Relaxed structures: GaN/In0.25Al0.6875Ga0.0625N on GaN(10−10)

Each layer is strained to the substrate's lattice, and an alloy is one quasirandom cell.

A superlattice of the two layers (Al22Ga34In8N64), relaxed in r2SCAN:
128
Lattice="10.362 0 0 0 6.364 0 0 0 22.196" pbc="T T T"
Ga 3.927 1.598 0.89
N 5.867 1.608 0.891
Ga 8.997 1.619 0.944
N 0.673 4.799 0.856
Ga 3.866 4.766 0.863
N 5.814 4.755 0.877
Ga 9.052 4.755 0.91
N 0.576 1.596 1.077
N 3.241 0.005 1.797
N 3.232 3.18 1.808
Ga 6.465 3.195 1.839
Ga 6.461 6.352 1.806
N 8.412 6.352 1.83
Ga 1.274 3.214 1.864
N 8.412 3.204 1.881
Ga 1.279 6.356 1.869
Ga 3.879 0 3.656
N 0.651 3.201 3.7
Ga 3.873 3.184 3.663
N 5.822 3.184 3.669
Ga 9.06 3.188 3.699
N 0.647 6.352 3.698
N 5.829 6.362 3.652
Ga 9.054 6.361 3.673
Ga 1.288 1.591 4.593
N 3.241 1.59 4.59
Ga 6.465 1.591 4.581
N 8.419 1.589 4.596
Ga 1.292 4.779 4.62
N 3.245 4.776 4.595
Ga 6.464 4.773 4.588
N 8.415 4.778 4.608
N 0.653 1.589 6.43
Ga 3.88 1.59 6.44
N 5.831 1.593 6.421
Ga 9.06 1.592 6.432
N 0.65 4.776 6.444
Ga 3.882 4.773 6.445
N 5.832 4.768 6.427
Ga 9.058 4.772 6.442
Ga 6.47 0 7.334
N 8.424 0.004 7.35
Ga 1.294 3.182 7.341
Ga 1.291 0.001 7.357
N 3.242 0 7.375
N 3.249 3.181 7.38
Ga 6.466 3.179 7.358
N 8.419 3.178 7.361
Ga 9.064 0.003 9.182
N 0.653 3.185 9.157
Ga 3.883 3.179 9.236
N 5.838 3.177 9.21
Ga 9.057 3.174 9.202
N 0.661 6.359 9.198
Ga 3.879 6.363 9.224
N 5.827 6.363 9.153
Ga 1.293 1.609 10.084
Ga 6.472 1.56 10.105
N 8.432 1.572 10.14
Ga 1.302 4.752 10.098
Ga 6.463 4.797 10.105
N 8.419 4.785 10.096
N 3.251 1.584 10.192
N 3.26 4.775 10.193
N 5.765 1.442 11.905
Al 9.067 1.577 11.916
N 0.592 1.721 11.871
N 0.661 4.643 11.923
Ga 9.072 4.789 11.925
N 5.772 4.917 11.914
Al 3.899 1.566 11.979
Al 3.896 4.788 11.987
N 8.51 3.146 12.718
Al 1.352 3.149 12.824
In 1.294 0.03 12.887
Al 6.455 0.004 12.892
N 8.404 0.041 12.908
N 3.307 3.172 12.893
In 6.421 3.175 12.882
N 3.422 6.362 12.948
N 0.861 3.039 14.632
N 5.877 0.004 14.748
In 9.091 3.158 14.732
Al 3.979 0.005 14.762
Al 8.943 0.017 14.775
N 0.463 0.153 14.814
Al 3.885 3.155 14.765
N 5.785 3.168 14.894
N 8.286 1.488 15.728
Al 1.338 1.561 15.665
N 3.268 1.554 15.677
Al 6.413 1.588 15.706
In 1.338 4.81 15.668
N 3.466 4.781 15.679
Al 6.422 4.768 15.697
N 8.338 4.87 15.743
N 0.692 1.481 17.441
Al 3.886 1.596 17.507
Ga 9.067 1.584 17.502
N 5.763 1.715 17.464
N 5.813 4.651 17.472
Al 3.947 4.753 17.519
Al 9.013 4.782 17.52
N 0.528 4.895 17.594
Al 6.451 3.178 18.442
N 3.302 6.349 18.43
N 8.505 6.344 18.359
Al 1.336 6.353 18.426
In 6.419 0.012 18.498
In 1.285 3.192 18.527
N 3.421 3.183 18.459
N 8.4 3.211 18.481
N 0.857 6.257 20.234
Al 3.973 3.192 20.28
N 5.868 3.189 20.294
Al 8.938 3.205 20.349
Al 3.871 6.339 20.309
In 9.093 6.344 20.358
N 0.455 3.33 20.46
N 5.771 6.349 20.52
N 3.453 1.612 21.177
N 3.242 4.733 21.173
In 1.337 1.628 21.321
Al 6.411 1.615 21.278
N 8.316 1.709 21.304
Al 6.414 4.743 21.286
N 8.284 4.657 21.325
Al 1.323 4.773 21.26
